Relaxed structures from a DFT study of gaseous BCl2I; name: dichloroiodoborane

They can include metastable forms and fragments. An ion may have rearranged or come apart. Learned potentials proposed many of the starting structures.

The cation of BCl2I (1 B, 2 Cl and 1 I atoms, charge +1, doublet), relaxed in ωB97X-D3(BJ):
4
pbc="F F F"
B 0.106 0.056 0.177
Cl 1.616 -0.689 0.319
Cl -0.726 1.142 1.167
I -0.996 -0.51 -1.663

The anion of BCl2I (1 B, 2 Cl and 1 I atoms, charge -1, doublet), relaxed in ωB97X-D3(BJ):
4
pbc="F F F"
B 0.07 -0.423 0
Cl -1.762 -0.43 0.049
Cl 0.829 -0.002 1.615
I 0.863 0.856 -1.665
